Relaxed structures from a DFT study of Zn on Si's site in Si (Fd-3m)

They can include metastable forms and reference structures, such as a clean host or a free molecule. Learned potentials proposed many of the starting structures, and made any amorphous part.

A periodic cell (Si255Zn, charge -1, net moment 1 μB), relaxed in r2SCAN:
256
Lattice="-10.8885 10.8885 10.8885 10.8885 -10.8885 10.8885 10.8885 10.8885 -10.8885" pbc="T T T"
Si 9.524 9.529 -9.525
Si 10.887 8.168 -8.166
Si 8.166 10.892 -8.162
Si 9.527 6.807 -6.803
Si 6.823 9.524 -6.787
Si 10.888 5.446 -5.445
Si 16.331 5.443 -5.442
Si 8.18 8.169 -5.43
Si 5.447 10.89 -5.445
Si 4.083 4.084 -4.085
Si 9.527 4.084 -4.083
Si 14.972 4.081 -4.083
Si 6.804 6.805 -4.085
Si 12.251 6.804 -4.082
Si 9.537 9.527 -4.073
Si 6.805 12.25 -4.082
Si 4.082 14.973 -4.081
Si 5.443 2.724 -2.723
Si 16.326 2.716 -2.716
Si 8.164 5.445 -2.723
Si 13.609 5.441 -2.721
Si 5.443 8.167 -2.725
Si 10.894 8.165 -2.715
Si 8.167 10.888 -2.721
Si 5.445 13.612 -2.721
Si 2.722 16.335 -2.72
Si 4.085 1.36 -1.36
Si 9.528 1.36 -1.358
Si 1.362 4.084 -1.362
Si 6.803 4.085 -1.36
Si 12.25 4.078 -1.36
Si 17.693 4.081 -1.361
Si 4.081 6.807 -1.363
Si 9.528 6.803 -1.36
Si 14.97 6.803 -1.359
Si 6.804 9.526 -1.362
Si 4.082 12.249 -1.363
Si 9.525 12.249 -1.36
Si 1.36 20.413 -1.358
Si -0.002 0 0.001
Si 5.447 0 0
Si 16.345 0.015 0.028
Si 2.723 2.722 0
Si 8.164 2.723 -0.003
Si 13.612 2.713 -0.002
Si 5.442 5.446 -0.001
Si 10.888 5.44 0
Si 16.331 5.441 0.001
Si 0.006 5.451 -0.001
Si 2.72 8.167 -0.001
Si 8.166 8.165 0
Si 13.609 8.165 0.001
Si -0.001 10.889 0
Si 5.437 10.882 -0.001
Si 2.722 13.611 -0.001
Si 8.152 13.597 0.003
Si 4.085 -1.36 1.362
Si 12.26 1.333 1.35
Si 1.361 1.362 1.361
Si 6.812 1.358 1.362
Si 17.712 1.379 1.357
Si -1.352 4.093 1.36
Si 4.084 4.083 1.362
Si 9.53 4.076 1.362
Si 14.97 4.078 1.361
Si 1.363 6.809 1.362
Si 6.805 6.804 1.362
Si 12.248 6.802 1.362
Si -1.362 9.527 1.361
Si 4.079 9.525 1.362
Si 9.526 9.527 1.361
Si 1.361 12.25 1.361
Si 6.794 12.24 1.36
Si -1.362 14.974 1.362
Si 4.084 14.973 1.36
Si 1.36 17.697 1.358
Si 5.447 -2.722 2.722
Si 16.345 -2.694 2.738
Si 2.722 0 2.723
Si 8.181 -0.011 2.711
Si 13.645 -0.018 2.704
Si 0.001 2.724 2.723
Si 5.447 2.721 2.723
Si 10.899 2.707 2.711
Si 16.335 2.721 2.724
Si -2.722 5.446 2.722
Si 2.723 5.445 2.723
Si 8.167 5.441 2.723
Si 13.61 5.44 2.722
Si 0 8.168 2.724
Si 5.443 8.165 2.723
Si 10.888 8.166 2.723
Si 2.72 10.888 2.724
Si 8.164 10.886 2.723
Si -0.001 13.613 2.72
Si 5.442 13.609 2.722
Si 2.722 16.339 2.716
Si 4.085 -4.082 4.083
Si 9.528 -4.08 4.082
Si 1.361 -1.361 4.084
Si 6.812 -1.36 4.08
Si 12.26 -1.372 4.056
Si -1.359 1.362 4.085
Si 4.084 1.362 4.084
Si 9.532 1.356 4.078
Si 14.968 1.36 4.082
Si -4.084 4.084 4.084
Si 1.36 4.085 4.084
Si 6.803 4.085 4.087
Si 12.248 4.076 4.08
Si -1.364 6.807 4.083
Si 4.08 6.808 4.086
Si 9.526 6.804 4.084
Si 14.97 6.803 4.083
Si 1.359 9.529 4.086
Si 6.803 9.528 4.084
Si 9.526 12.247 4.084
Si -1.363 12.251 4.081
Si 4.081 12.252 4.083
Si 1.361 14.982 4.073
Si 16.326 -5.438 5.438
Si 2.723 -2.722 5.444
Si 8.164 -2.726 5.446
Si 13.612 -2.724 5.435
Si 0.001 0.001 5.447
Si 5.447 0 5.443
Si 10.899 -0.011 5.429
Si -2.721 2.724 5.446
Si 2.72 2.723 5.445
Si 8.168 2.72 5.442
Si 13.613 2.723 5.446
Si -5.444 5.445 5.446
Si 0 5.448 5.446
Si 10.888 5.441 5.443
Si -2.737 8.169 5.431
Si 8.165 8.168 5.445
Si -0.005 10.892 5.445
Si 5.44 10.888 5.446
Si 10.887 10.886 5.447
Si -2.724 13.612 5.443
Si 2.719 13.625 5.431
Si 8.164 13.609 5.446
Si 5.439 5.449 5.452
Si 2.719 8.169 5.45
Si 9.527 -6.805 6.806
Si 6.803 -4.083 6.807
Si 12.25 -4.082 6.8
Si 4.084 -1.361 6.805
Si 9.53 -1.36 6.798
Si 14.97 -1.362 6.8
Si 1.36 1.362 6.808
Si 6.803 1.365 6.807
Si 12.248 1.358 6.798
Si -1.361 4.085 6.808
Si 4.074 4.088 6.81
Si 9.523 4.085 6.807
Si -4.082 6.805 6.806
Si 1.349 6.815 6.811
Si 6.8 6.814 6.81
Si 12.248 6.804 6.805
Si -6.805 9.526 6.807
Si -1.38 9.523 6.787
Si 4.073 9.539 6.811
Si 9.526 9.528 6.808
Si -4.085 12.25 6.805
Si 6.803 12.249 6.808
Si 1.364 12.268 6.787
Si 10.888 -8.168 8.168
Si 8.164 -5.445 8.168
Si 13.609 -5.443 8.164
Si 5.442 -2.723 8.168
Si 10.888 -2.722 8.163
Si 2.723 0.001 8.167
Si 8.167 0 8.163
Si 13.61 0 8.163
Si 0 2.724 8.17
Si 5.439 2.73 8.171
Si 10.888 2.721 8.163
Si 8.158 5.449 8.171
Si -2.717 5.45 8.172
Si 2.71 5.458 8.18
Si -5.442 8.167 8.168
Si -0.016 8.194 8.154
Si 5.431 8.178 8.18
Si 10.887 8.165 8.167
Si -8.166 10.882 8.173
Si -2.722 10.89 8.163
Si 2.694 10.904 8.154
Si 8.164 10.888 8.17
Si -0.002 13.61 8.163
Si 9.527 -9.525 9.529
Si 9.528 -4.082 9.526
Si 1.363 -1.36 9.531
Si 6.805 -1.361 9.526
Si 12.248 -1.36 9.525
Si 4.08 1.364 9.531
Si 9.526 1.362 9.526
Si -4.082 4.084 9.527
Si 1.349 4.089 9.538
Si 6.8 4.088 9.536
Si 12.248 4.083 9.526
Si -6.804 6.807 9.529
Si -1.346 6.806 9.529
Si 4.092 6.796 9.518
Si 9.524 6.808 9.531
Si -4.078 9.527 9.529
Si 1.378 9.51 9.486
Si 6.8 9.539 9.537
Si 4.082 12.234 9.529
Si 8.18 -8.152 10.892
Si 8.166 -2.722 10.888
Si 0 0.001 10.89
Si 5.443 0.001 10.887
Si 2.719 2.728 10.891
Si 8.165 2.723 10.89
Si -5.442 5.445 10.889
Si -0.016 5.432 10.917
Si 10.887 5.445 10.887
Si 5.431 5.457 10.9
Si -8.166 8.167 10.89
Si -2.714 8.164 10.887
Zn 2.676 8.212 10.934
Si 8.16 8.169 10.891
Si 0.017 10.871 10.854
Si 6.804 -4.084 12.248
Si 4.079 -1.36 12.247
Si -1.38 4.065 12.246
Si -4.078 6.806 12.249
Si 1.378 6.764 12.233
Si -1.334 9.516 12.239
Si 4.124 9.51 12.232
Si 1.359 1.364 12.252
Si 6.803 1.362 12.25
Si 4.073 4.089 12.261
Si 6.8 6.815 12.261
Si 5.437 -2.723 13.604
Si 2.72 0.001 13.61
Si 8.164 0.001 13.609
Si -0.005 2.722 13.615
Si 5.44 2.724 13.61
Si -2.722 5.441 13.612
Si 2.694 5.432 13.626
Si 8.164 5.448 13.61
Si 0.017 8.131 13.593
Si 1.361 -1.361 14.972
Si 6.795 -1.362 14.962
Si 4.081 1.361 14.974
Si -4.085 4.083 14.972
Si 1.364 4.065 14.99
Si 6.803 4.085 14.971
Si 4.082 6.806 14.956
Si 2.722 -2.723 16.333
Si 5.442 0 16.332
Si 2.719 2.708 16.347
Si -0.002 5.441 16.332
Si 1.361 1.351 17.704

A periodic cell (Si255Zn, charge -2), relaxed in r2SCAN:
256
Lattice="-10.8885 10.8885 10.8885 10.8885 -10.8885 10.8885 10.8885 10.8885 -10.8885" pbc="T T T"
Si 9.527 9.528 -9.529
Si 10.893 8.172 -8.165
Si 8.165 10.888 -8.166
Si 9.533 6.812 -6.806
Si 6.804 9.526 -6.805
Si 5.445 5.439 -5.441
Si 10.889 5.447 -5.441
Si 8.168 8.168 -5.441
Si 9.525 4.083 -4.083
Si 6.803 6.804 -4.083
Si 12.248 6.807 -4.078
Si 4.082 9.526 -4.083
Si 9.528 9.527 -4.078
Si 6.797 12.248 -4.09
Si 4.082 14.976 -4.084
Si 5.445 2.724 -2.726
Si 10.889 2.725 -2.719
Si 8.168 5.447 -2.718
Si 13.614 5.435 -2.73
Si 2.726 5.453 -2.713
Si 5.445 8.168 -2.719
Si 10.896 8.175 -2.71
Si 2.721 10.888 -2.721
Si 8.156 10.893 -2.73
Si 5.441 13.613 -2.724
Si 2.716 16.324 -2.713
Si 9.533 1.36 -1.353
Si 14.97 1.363 -1.36
Si 6.803 4.083 -1.361
Si 12.248 4.088 -1.359
Si 4.081 6.812 -1.353
Si 9.53 6.809 -1.357
Si 14.961 6.797 -1.368
Si 1.358 9.528 -1.36
Si 6.809 9.527 -1.359
Si 4.084 12.249 -1.36
Si 9.518 12.24 -1.368
Si 1.361 14.964 -1.353
Si 10.893 0 0.006
Si 16.326 -0.001 0.006
Si 2.722 2.721 -0.004
Si 8.168 2.725 0.002
Si 13.611 2.726 0.002
Si 0 5.441 -0.002
Si 5.445 5.447 0.002
Si 10.896 5.455 0.01
Si 2.721 8.172 0.006
Si 8.176 8.175 0.01
Si 5.447 10.89 0.002
Si 2.72 13.605 0.006
Si -0.004 16.33 0.002
Si 4.079 -1.359 1.359
Si 9.527 -1.363 1.362
Si 14.968 -1.364 1.364
Si 1.362 1.358 1.359
Si 6.804 1.361 1.36
Si 12.251 1.364 1.364
Si 17.692 1.363 1.362
Si -1.355 4.076 1.363
Si 4.081 4.083 1.36
Si 9.527 4.088 1.361
Si 14.969 4.091 1.363
Si 1.358 6.806 1.362
Si 6.809 6.807 1.361
Si 12.252 6.829 1.365
Si 4.084 9.53 1.364
Si 9.55 9.531 1.365
Si 1.357 12.247 1.364
Si 6.812 12.248 1.363
Si 4.084 14.971 1.362
Si 1.36 17.694 1.36
Si 5.438 -2.717 2.722
Si 2.721 0 2.723
Si 8.165 0 2.723
Si 13.609 0 2.723
Si 0.004 2.717 2.722
Si 5.438 2.717 2.723
Si 10.888 2.726 2.724
Si 16.33 2.726 2.721
Si -2.714 5.435 2.718
Si 2.721 5.444 2.723
Si 8.156 5.435 2.728
Si 13.609 5.458 2.723
Si -0.006 8.167 2.721
Si 5.447 8.167 2.724
Si 2.721 10.888 2.723
Si 8.179 10.888 2.723
Si -0.006 13.609 2.724
Si 5.447 13.609 2.721
Si -2.714 16.341 2.728
Si 2.721 16.333 2.723
Si 10.892 8.171 2.757
Si 4.082 -4.083 4.085
Si 1.362 -1.359 4.086
Si 6.804 -1.361 4.085
Si 12.251 -1.364 4.081
Si -1.362 1.361 4.085
Si 4.079 1.358 4.086
Si 9.527 1.363 4.083
Si 14.968 1.363 4.081
Si -4.086 4.088 4.084
Si 1.36 4.083 4.085
Si 6.797 4.076 4.083
Si 12.249 4.091 4.083
Si -1.367 6.807 4.084
Si 4.084 6.806 4.083
Si 9.518 6.797 4.074
Si 1.357 9.53 4.081
Si 6.812 9.529 4.083
Si -1.371 12.248 4.083
Si 4.084 12.247 4.081
Si 1.358 14.971 4.083
Si 2.722 -2.721 5.449
Si 8.168 -2.725 5.443
Si 13.611 -2.727 5.444
Si 0 0.001 5.449
Si 5.442 -0.002 5.449
Si 10.893 -0.001 5.44
Si 16.326 0 5.44
Si -2.726 2.724 5.443
Si 2.719 2.721 5.449
Si 8.162 2.72 5.447
Si 13.608 2.726 5.444
Si -0.004 5.447 5.443
Si 5.441 5.441 5.447
Si 10.885 5.449 5.447
Si -2.735 8.175 5.436
Si 2.72 8.172 5.44
Si 8.17 8.164 5.447
Si 13.575 8.171 5.44
Si -0.006 10.89 5.444
Si 5.447 10.887 5.444
Si 10.892 10.854 5.44
Si -2.728 13.613 5.447
Si 2.721 13.605 5.44
Si 14.961 -6.798 6.814
Si 6.803 -4.083 6.807
Si 12.248 -4.088 6.805
Si 4.081 -1.36 6.814
Si 9.533 -1.36 6.799
Si 1.361 1.36 6.814
Si 6.803 1.361 6.811
Si 12.249 1.363 6.805
Si -1.362 4.083 6.807
Si 4.082 4.082 6.811
Si 9.527 4.084 6.805
Si -4.088 6.809 6.802
Si 1.361 6.812 6.799
Si 6.805 6.806 6.805
Si 12.258 6.797 6.814
Si -1.367 9.527 6.805
Si 4.084 9.528 6.805
Si 9.518 9.537 6.814
Si -4.077 12.24 6.814
Si 1.358 12.249 6.805
Si 6.809 12.25 6.805
Si 4.081 14.964 6.799
Si 8.168 -5.447 8.164
Si 5.445 -2.724 8.171
Si 10.889 -2.725 8.164
Si 2.721 0 8.181
Si 8.174 -0.005 8.158
Si -0.003 2.724 8.171
Si 5.434 2.713 8.178
Si 10.885 2.72 8.17
Si -2.727 5.447 8.164
Si 8.162 5.441 8.17
Si 2.716 5.453 8.158
Si -5.454 8.175 8.156
Si -0.004 8.168 8.164
Si 5.441 8.164 8.17
Si 10.885 8.164 8.162
Si -2.714 10.893 8.176
Si 2.721 10.888 8.167
Si 8.156 10.883 8.176
Si 5.445 13.609 8.164
Si 6.803 -6.805 9.529
Si 12.248 -6.807 9.523
Si 9.525 -4.083 9.528
Si 6.812 -1.351 9.52
Si 9.521 1.361 9.529
Si -4.084 4.083 9.528
Si 1.37 4.091 9.52
Si 6.8 4.079 9.532
Si -6.806 6.807 9.523
Si -1.362 6.804 9.528
Si 4.082 6.801 9.529
Si 9.527 6.806 9.527
Si -4.086 9.527 9.523
Si 1.36 9.526 9.529
Si 6.797 9.528 9.535
Si -6.808 12.248 9.52
Si 1.363 -1.358 9.552
Si 4.078 1.357 9.552
Si 8.168 -8.168 10.887
Si 5.445 -5.44 10.887
Si 2.755 -2.717 10.894
Si 8.16 -2.724 10.887
Si 0.004 0.034 10.894
Si 5.438 -0.034 10.894
Si 10.883 -0.002 10.89
Si -2.719 2.724 10.887
Si 2.687 2.717 10.894
Si 8.154 2.713 10.898
Si -5.447 5.447 10.887
Si -0.003 5.44 10.887
Si 5.434 5.433 10.898
Si -8.169 8.167 10.885
Si -2.726 8.168 10.887
Si 2.719 8.162 10.89
Si 8.162 8.164 10.891
Si -5.447 10.89 10.885
Si 9.521 4.082 12.25
Si 6.803 6.8 12.25
Si 6.812 -4.091 12.26
Si 9.518 -1.36 12.251
Si 4.069 -1.349 12.262
Si 1.372 1.349 12.262
Si 6.78 1.357 12.254
Si -1.37 4.091 12.26
Si 4.078 4.059 12.254
Si -4.092 6.812 12.251
Si 1.361 6.797 12.251
Si 5.438 -2.717 13.577
Zn 2.721 0 13.611
Si 8.151 0 13.611
Si 0.004 2.717 13.577
Si 5.438 2.717 13.645
Si 2.721 5.43 13.611
Si -2.732 5.453 13.606
Si 0 8.162 13.61
Si 5.442 8.162 13.613
Si 4.078 -4.06 14.969
Si 6.78 -1.358 14.969
Si 1.372 -1.349 14.96
Si 4.069 1.348 14.96
Si -1.339 1.357 14.969
Si -4.08 4.082 14.973
Si 1.363 4.059 14.969
Si 6.812 4.091 14.963
Si -1.361 6.8 14.973
Si 4.081 6.797 14.971
Si 5.434 -5.433 16.324
Si 5.438 0.034 16.328
Si -2.712 2.713 16.324
Si 2.755 2.717 16.328
Si -5.443 5.441 16.332
Si 0.008 5.433 16.324
Si 4.078 -1.358 17.671
Si 1.363 1.357 17.671
Si -1.359 4.079 17.691
Si 2.721 0 19.042
Si 0.008 2.713 19.044
Si 1.361 -1.36 20.408
Si -1.361 1.361 20.412
Si 0 -0.002 21.773
